Relaxed crystal structures

GdAg11AlAs3Se16 (Pm), relaxed in r2SCAN+rVV10:
{"group": "Pm", "cell": {"a": 10.061, "b": 8.071, "c": 10.021, "beta": 96.44}, "sites": [["Gd", "1a", 0.0725, 0, 0.9529], ["Ag", "1a", 0.5925, 0, 0.4183], ["Ag", "1b", 0.6785, 0.5, 0.8284], ["Ag", "1b", 0.12, 0.5, 0.3314], ["Ag", "2c", 0.3417, 0.2628, 0.0405], ["Ag", "2c", 0.8217, 0.2167, 0.5442], ["Ag", "2c", 0.7957, 0.3124, 0.0772], ["Ag", "2c", 0.3002, 0.2848, 0.59], ["As", "1a", 0.6064, 0, 0.8027], ["As", "1a", 0.0825, 0, 0.311], ["As", "1b", 0.5436, 0.5, 0.3655], ["Al", "1b", 0.0494, 0.5, 0.8465], ["Se", "1a", 0.2731, 0, 0.1911], ["Se", "1a", 0.8294, 0, 0.7441], ["Se", "1b", 0.4909, 0.5, 0.5875], ["Se", "1b", 0.0003, 0.5, 0.0737], ["Se", "1a", 0.4459, 0, 0.6135], ["Se", "1a", 0.8874, 0, 0.1538], ["Se", "1b", 0.3453, 0.5, 0.2142], ["Se", "1b", 0.8694, 0.5, 0.6756], ["Se", "2c", 0.5715, 0.2369, 0.9333], ["Se", "2c", 0.0671, 0.2294, 0.4519], ["Se", "2c", 0.6729, 0.2697, 0.314], ["Se", "2c", 0.1802, 0.257, 0.8182]]}

GdAg11GaAs3Se16 (Cm), relaxed in r2SCAN+rVV10:
{"group": "Cm", "cell": {"a": 13.19, "b": 16.098, "c": 10.049, "beta": 131.37}, "sites": [["Gd", "2a", 0.0771, 0, 0.0983], ["Ag", "2a", 0.5685, 0, 0.1657], ["Ag", "4b", 0.6665, 0.2556, 0.8213], ["Ag", "4b", 0.3444, 0.1248, 0.2905], ["Ag", "4b", 0.8377, 0.097, 0.2942], ["Ag", "4b", 0.7918, 0.1532, 0.71], ["Ag", "4b", 0.3132, 0.1518, 0.7279], ["As", "2a", 0.6068, 0, 0.8025], ["Ga", "2a", 0.0909, 0, 0.7716], ["As", "4b", 0.5505, 0.2512, 0.1912], ["Se", "2a", 0.2903, 0, 0.0857], ["Se", "2a", 0.8344, 0, 0.0811], ["Se", "4b", 0.5094, 0.2598, 0.9225], ["Se", "2a", 0.4404, 0, 0.8265], ["Se", "2a", 0.8878, 0, 0.7319], ["Se", "4b", 0.3593, 0.2591, 0.1623], ["Se", "4b", 0.5647, 0.1188, 0.6357], ["Se", "4b", 0.0758, 0.1185, 0.6203], ["Se", "4b", 0.682, 0.1349, 0.3631], ["Se", "4b", 0.1838, 0.1303, 0.3589]]}

GdAg11GaAs3Se16 (Cm), relaxed in r2SCAN:
{"group": "Cm", "cell": {"a": 13.376, "b": 16.425, "c": 10.079, "beta": 131.8}, "sites": [["Gd", "2a", 0.0801, 0, 0.112], ["Ag", "2a", 0.5783, 0, 0.1668], ["Ag", "4b", 0.6591, 0.2531, 0.8168], ["Ag", "4b", 0.3416, 0.1281, 0.2907], ["Ag", "4b", 0.843, 0.1003, 0.2992], ["Ag", "4b", 0.7921, 0.1502, 0.7085], ["Ag", "4b", 0.3065, 0.1462, 0.7241], ["As", "2a", 0.6076, 0, 0.8035], ["Ga", "2a", 0.0922, 0, 0.7816], ["As", "4b", 0.546, 0.2479, 0.1845], ["Se", "2a", 0.288, 0, 0.0976], ["Se", "2a", 0.8332, 0, 0.0874], ["Se", "4b", 0.498, 0.2542, 0.9116], ["Se", "2a", 0.4408, 0, 0.823], ["Se", "2a", 0.8931, 0, 0.7454], ["Se", "4b", 0.3602, 0.2578, 0.1622], ["Se", "4b", 0.5679, 0.1168, 0.637], ["Se", "4b", 0.0765, 0.117, 0.6301], ["Se", "4b", 0.681, 0.1347, 0.3579], ["Se", "4b", 0.1806, 0.1362, 0.3543]]}

Ag11MnGeAs3Se16 (Cm), relaxed in r2SCAN+rVV10:
{"group": "Cm", "cell": {"a": 13.382, "b": 15.93, "c": 9.994, "beta": 132.12}, "sites": [["Mn", "2a", 0.0403, 0, 0.1418], ["Ag", "2a", 0.5917, 0, 0.1747], ["Ag", "4b", 0.6664, 0.2504, 0.8345], ["Ag", "4b", 0.3328, 0.1002, 0.2867], ["Ag", "4b", 0.8275, 0.1055, 0.2841], ["Ag", "4b", 0.795, 0.1528, 0.72], ["Ag", "4b", 0.2941, 0.1424, 0.7102], ["Ge", "2a", 0.5993, 0, 0.7951], ["As", "2a", 0.1067, 0, 0.8068], ["As", "4b", 0.5453, 0.2507, 0.1901], ["Se", "2a", 0.3312, 0, 0.0823], ["Se", "2a", 0.8237, 0, 0.0839], ["Se", "4b", 0.4972, 0.2464, 0.9163], ["Se", "2a", 0.4398, 0, 0.826], ["Se", "2a", 0.9321, 0, 0.8153], ["Se", "4b", 0.3661, 0.2495, 0.182], ["Se", "4b", 0.5665, 0.1189, 0.6298], ["Se", "4b", 0.0662, 0.117, 0.6327], ["Se", "4b", 0.6872, 0.1374, 0.3721], ["Se", "4b", 0.1763, 0.1254, 0.352]]}
